Relaxed structures from a DFT study of NF3 adsorbed on amorphous SiO2 with 4.1 OH per nm²

They can include metastable forms and reference structures, such as a clean host or a free molecule. Learned potentials proposed many of the starting structures, and made any amorphous part.

A slab (F3H12NO60Si29), relaxed in r2SCAN+rVV10 with the first 34 atoms held:
105
Lattice="12.0481 0 0 -0.1842 12.0409 0 0 0 28" pbc="T T F"
H 6.495 8.504 5
H 1.397 2.37 5.221
H 5.891 4.253 5.189
H 11.44 11.547 5.236
O 0.269 11.591 5.618
O 0.771 2.226 5.933
O 8.161 3.645 6.092
H 10.633 4.226 6.212
Si 6.606 3.958 6.436
Si 6.571 8.685 6.449
Si 0.771 0.764 6.654
O 7.192 10.182 6.744
H 2.94 4.14 6.884
Si 9.444 3.98 7.027
O 5.941 2.668 7.147
O 7.549 7.546 7.092
O 5.076 8.57 7.086
O 2.237 0.405 7.21
O 6.488 5.182 7.481
O 9.145 0.083 7.704
O 11.695 0.874 7.784
O 9.067 5.368 7.81
O 3.884 10.753 7.875
O 9.703 2.679 7.951
Si 7.654 6.183 7.968
Si 7.948 10.878 8
Si 3.326 0.06 8.346
Si 10.2 1.178 8.301
Si 4.285 9.267 8.312
O 8.806 9.659 8.647
O 2.967 8.441 8.835
O 6.863 11.426 9.101
O 5.329 9.28 9.562
O 2.308 11.819 9.685
Si 3.02 4.299 8.327
O 3.033 5.896 8.448
O 4.472 1.163 8.66
Si 5.367 2.513 8.669
O 4.383 3.743 8.99
O 1.803 3.613 9.152
O 7.321 6.421 9.536
Si 2.859 7.017 9.566
O 6.529 2.622 9.808
O 10.351 1.097 9.902
Si 9.194 9.474 10.216
O 1.413 6.768 10.264
O 11.726 3.282 10.543
O 10.678 10.001 10.503
O 4.136 7.03 10.578
Si 1.294 3.314 10.662
O 8.999 7.961 10.716
Si 7.105 11.493 10.705
O 9.04 3.183 10.776
Si 10.45 2.368 10.911
Si 4.959 8.404 10.912
O 7.964 0.863 11.036
Si 7.607 2.436 11.011
Si 7.653 7.083 10.967
Si 2.007 0.282 11.138
O 8.176 10.362 11.104
O 1.947 1.916 11.197
O 0.332 11.783 11.375
O 6.405 8 11.492
O 1.688 4.564 11.655
Si 1.181 6.118 11.735
O 5.86 11.325 11.723
O 3.96 9.264 11.842
Si 11.421 10.577 11.817
O 7.94 6.05 12.168
O 11.714 6.142 12.329
O 2.759 11.633 12.274
O 10.729 1.838 12.403
O 0.217 9.314 12.37
O 7.126 2.761 12.52
O 1.964 7.176 12.701
O 10.365 11.23 12.886
Si 3.364 10.279 12.955
Si 1.169 8.449 13.364
Si 5.948 11.28 13.377
Si 10.301 0.71 13.471
H 8.006 10.407 13.475
Si 8.242 6.45 13.73
O 8.744 0.946 13.81
Si 11.2 6.587 13.827
O 9.709 7.173 13.757
O 6.221 0.731 13.946
Si 7.377 1.856 13.875
F 3.233 2.822 13.871
O 2.276 9.498 13.878
O 7.13 10.265 13.855
O 4.568 10.678 13.936
H 7.028 8.324 14.139
N 1.978 2.409 14.226
O 7.117 7.388 14.373
O 0.154 7.738 14.418
O 8.355 5.094 14.622
O 11.257 0.969 14.753
H 11.836 4.64 14.829
O 11.122 5.285 14.803
H 9.265 4.907 14.909
F 1.536 3.509 15.001
H 7.534 3.699 15.076
F 2.245 1.486 15.2
O 7.296 2.757 15.186
H 11.139 0.437 15.541

A slab (F3H12NO60Si29), relaxed in r2SCAN+rVV10 with the first 34 atoms held:
105
Lattice="12.0481 0 0 -0.1842 12.0409 0 0 0 28" pbc="T T F"
H 6.495 8.504 5
H 1.397 2.37 5.221
H 5.891 4.253 5.189
H 11.44 11.547 5.236
O 0.269 11.591 5.618
O 0.771 2.226 5.933
O 8.161 3.645 6.092
H 10.633 4.226 6.212
Si 6.606 3.958 6.436
Si 6.571 8.685 6.449
Si 0.771 0.764 6.654
O 7.192 10.182 6.744
H 2.94 4.14 6.884
Si 9.444 3.98 7.027
O 5.941 2.668 7.147
O 7.549 7.546 7.092
O 5.076 8.57 7.086
O 2.237 0.405 7.21
O 6.488 5.182 7.481
O 9.145 0.083 7.704
O 11.695 0.874 7.784
O 9.067 5.368 7.81
O 3.884 10.753 7.875
O 9.703 2.679 7.951
Si 7.654 6.183 7.968
Si 7.948 10.878 8
Si 3.326 0.06 8.346
Si 10.2 1.178 8.301
Si 4.285 9.267 8.312
O 8.806 9.659 8.647
O 2.967 8.441 8.835
O 6.863 11.426 9.101
O 5.329 9.28 9.562
O 2.308 11.819 9.685
Si 3.021 4.295 8.33
O 3.018 5.892 8.453
O 4.471 1.165 8.66
Si 5.37 2.513 8.671
O 4.391 3.749 8.987
O 1.815 3.598 9.162
O 7.32 6.417 9.535
Si 2.851 7.018 9.567
O 6.531 2.615 9.815
O 10.357 1.095 9.902
Si 9.195 9.47 10.215
O 1.407 6.776 10.27
O 10.68 9.997 10.497
O 11.735 3.276 10.553
O 4.131 7.032 10.572
Si 1.304 3.311 10.674
O 9 7.956 10.714
Si 7.107 11.488 10.705
O 9.046 3.18 10.769
Si 10.456 2.364 10.913
Si 4.959 8.4 10.91
O 7.975 0.855 11.033
Si 7.617 2.427 11.01
Si 7.654 7.078 10.965
Si 2.013 0.281 11.142
O 8.175 10.354 11.104
O 1.954 1.915 11.221
O 0.334 11.785 11.37
O 6.403 7.988 11.492
O 1.691 4.571 11.657
Si 1.178 6.121 11.741
O 5.864 11.324 11.727
F 5.087 4.598 11.817
O 3.966 9.255 11.85
Si 11.428 10.575 11.806
O 7.942 6.043 12.166
O 11.712 6.14 12.344
O 2.764 11.62 12.268
O 10.72 1.831 12.406
O 0.229 9.314 12.356
O 7.16 2.741 12.53
O 1.958 7.179 12.709
O 10.372 11.217 12.882
Si 3.37 10.275 12.957
N 5.182 4.736 13.192
F 4.265 5.74 13.431
Si 1.169 8.457 13.364
Si 5.954 11.271 13.38
Si 10.314 0.694 13.473
H 8.009 10.393 13.481
F 4.492 3.621 13.63
Si 8.235 6.444 13.728
O 8.758 0.916 13.826
Si 11.193 6.605 13.832
O 9.698 7.177 13.759
Si 7.399 1.835 13.886
O 2.279 9.499 13.883
O 7.131 10.247 13.852
O 4.573 10.672 13.939
O 6.236 0.719 13.957
H 7.013 8.312 14.134
O 7.101 7.375 14.367
O 0.145 7.76 14.418
O 8.357 5.091 14.625
O 11.28 0.951 14.746
O 11.116 5.318 14.834
H 11.853 4.708 14.913
H 9.264 4.918 14.925
H 7.555 3.688 15.07
O 7.323 2.745 15.191
H 11.199 0.388 15.517

A slab (F3H12NO60Si29), relaxed in r2SCAN+rVV10 with the first 34 atoms held:
105
Lattice="12.0481 0 0 -0.1842 12.0409 0 0 0 28" pbc="T T F"
H 6.495 8.504 5
H 1.397 2.37 5.221
H 5.891 4.253 5.189
H 11.44 11.547 5.236
O 0.269 11.591 5.618
O 0.771 2.226 5.933
O 8.161 3.645 6.092
H 10.633 4.226 6.212
Si 6.606 3.958 6.436
Si 6.571 8.685 6.449
Si 0.771 0.764 6.654
O 7.192 10.182 6.744
H 2.94 4.14 6.884
Si 9.444 3.98 7.027
O 5.941 2.668 7.147
O 7.549 7.546 7.092
O 5.076 8.57 7.086
O 2.237 0.405 7.21
O 6.488 5.182 7.481
O 9.145 0.083 7.704
O 11.695 0.874 7.784
O 9.067 5.368 7.81
O 3.884 10.753 7.875
O 9.703 2.679 7.951
Si 7.654 6.183 7.968
Si 7.948 10.878 8
Si 3.326 0.06 8.346
Si 10.2 1.178 8.301
Si 4.285 9.267 8.312
O 8.806 9.659 8.647
O 2.967 8.441 8.835
O 6.863 11.426 9.101
O 5.329 9.28 9.562
O 2.308 11.819 9.685
Si 3.02 4.299 8.328
O 3.027 5.896 8.451
O 4.471 1.164 8.66
Si 5.367 2.514 8.669
O 4.385 3.745 8.988
O 1.807 3.609 9.155
O 7.322 6.419 9.536
Si 2.857 7.018 9.568
O 6.53 2.623 9.808
O 10.353 1.097 9.902
Si 9.194 9.474 10.216
O 1.412 6.771 10.269
O 11.729 3.281 10.543
O 10.678 10 10.507
O 4.135 7.029 10.578
Si 1.297 3.312 10.664
O 9 7.961 10.714
Si 7.105 11.494 10.705
O 9.043 3.183 10.774
Si 10.453 2.368 10.911
Si 4.96 8.403 10.912
O 7.967 0.864 11.034
Si 7.61 2.436 11.009
Si 7.654 7.083 10.966
Si 2.009 0.28 11.139
O 8.176 10.362 11.105
O 1.949 1.914 11.2
O 0.332 11.784 11.374
O 6.407 8 11.49
O 1.686 4.565 11.656
Si 1.179 6.118 11.739
O 5.861 11.33 11.724
O 3.964 9.26 11.847
Si 11.425 10.576 11.818
O 7.938 6.054 12.172
O 11.712 6.139 12.336
O 2.759 11.624 12.271
O 10.731 1.84 12.404
O 0.223 9.314 12.37
O 7.133 2.762 12.52
O 1.962 7.173 12.708
O 10.371 11.231 12.891
Si 3.367 10.276 12.957
Si 1.169 8.448 13.369
Si 5.949 11.284 13.377
Si 10.306 0.711 13.472
H 8.009 10.415 13.478
Si 8.233 6.469 13.731
O 8.748 0.943 13.809
Si 11.189 6.595 13.828
O 9.702 7.192 13.753
O 6.227 0.735 13.95
Si 7.384 1.858 13.875
O 2.279 9.494 13.883
O 7.132 10.27 13.854
O 4.57 10.68 13.937
F 1.861 2.439 14.022
H 7.025 8.35 14.13
O 7.107 7.413 14.364
O 0.148 7.742 14.419
O 8.342 5.121 14.636
O 11.261 0.977 14.755
F 2.429 4.349 14.805
H 11.764 4.598 14.763
O 11.099 5.296 14.808
N 1.416 3.412 14.872
H 9.254 4.939 14.92
H 7.541 3.708 15.069
O 7.315 2.764 15.183
H 11.145 0.444 15.543
F 1.622 2.847 16.105

A slab (F3H12NO60Si29), relaxed in r2SCAN+rVV10 with the first 34 atoms held:
105
Lattice="12.0481 0 0 -0.1842 12.0409 0 0 0 28" pbc="T T F"
H 6.495 8.504 5
H 1.397 2.37 5.221
H 5.891 4.253 5.189
H 11.44 11.547 5.236
O 0.269 11.591 5.618
O 0.771 2.226 5.933
O 8.161 3.645 6.092
H 10.633 4.226 6.212
Si 6.606 3.958 6.436
Si 6.571 8.685 6.449
Si 0.771 0.764 6.654
O 7.192 10.182 6.744
H 2.94 4.14 6.884
Si 9.444 3.98 7.027
O 5.941 2.668 7.147
O 7.549 7.546 7.092
O 5.076 8.57 7.086
O 2.237 0.405 7.21
O 6.488 5.182 7.481
O 9.145 0.083 7.704
O 11.695 0.874 7.784
O 9.067 5.368 7.81
O 3.884 10.753 7.875
O 9.703 2.679 7.951
Si 7.654 6.183 7.968
Si 7.948 10.878 8
Si 3.326 0.06 8.346
Si 10.2 1.178 8.301
Si 4.285 9.267 8.312
O 8.806 9.659 8.647
O 2.967 8.441 8.835
O 6.863 11.426 9.101
O 5.329 9.28 9.562
O 2.308 11.819 9.685
Si 2.96 4.282 8.337
O 2.991 5.88 8.46
Si 5.332 2.522 8.637
O 4.469 1.157 8.655
O 4.323 3.721 8.993
O 1.737 3.581 9.161
O 7.383 6.447 9.549
Si 2.895 7.014 9.576
O 6.562 2.672 9.664
O 10.284 1.09 9.916
Si 9.296 9.519 10.184
O 1.495 6.751 10.347
O 10.866 9.854 10.324
O 4.203 7.022 10.547
Si 1.266 3.25 10.684
O 11.696 3.18 10.668
Si 7.188 11.535 10.707
O 8.991 3.22 10.786
O 9.03 8.044 10.759
Si 5.005 8.404 10.909
Si 10.353 2.328 10.971
Si 7.511 2.55 10.954
Si 7.713 7.125 10.978
O 8.438 10.577 11.044
O 7.807 0.976 11.139
Si 2.024 0.244 11.154
O 1.938 1.868 11.224
O 0.354 11.706 11.412
O 6.454 8.027 11.495
Si 11.722 10.269 11.618
O 1.715 4.481 11.666
O 5.974 11.168 11.712
Si 1.273 6.038 11.783
O 0.767 9.12 11.918
O 3.996 9.225 11.859
O 8.036 6.117 12.192
O 6.793 3.091 12.29
O 11.79 6.132 12.338
O 2.819 11.614 12.26
O 10.442 1.79 12.492
O 2.108 6.982 12.835
F 10.763 10.37 12.872
Si 3.46 10.288 12.954
Si 1.391 8.401 13.242
Si 5.986 11.442 13.337
O 5.958 0.962 13.644
Si 6.779 2.343 13.747
Si 8.278 6.457 13.776
Si 11.403 6.611 13.855
O 2.392 9.479 13.885
O 4.664 10.714 13.915
O 7.322 10.759 13.923
Si 9.889 2.031 13.988
O 9.844 6.859 13.963
H 7.33 8.526 13.973
O 8.305 1.899 14.102
O 0.172 7.977 14.228
O 7.338 7.633 14.339
O 10.194 3.508 14.567
H 11.046 3.944 14.739
O 7.99 5.152 14.69
H 8.761 4.558 14.792
H 7.645 10.995 14.815
F 10.591 0.927 14.872
O 6.076 3.245 14.866
O 11.89 5.456 14.918
H 6.521 4.099 14.999
H 0.635 5.634 15.429
O 9.978 9.834 15.462
N 9.907 10.607 16.256
F 8.391 11.238 16.287
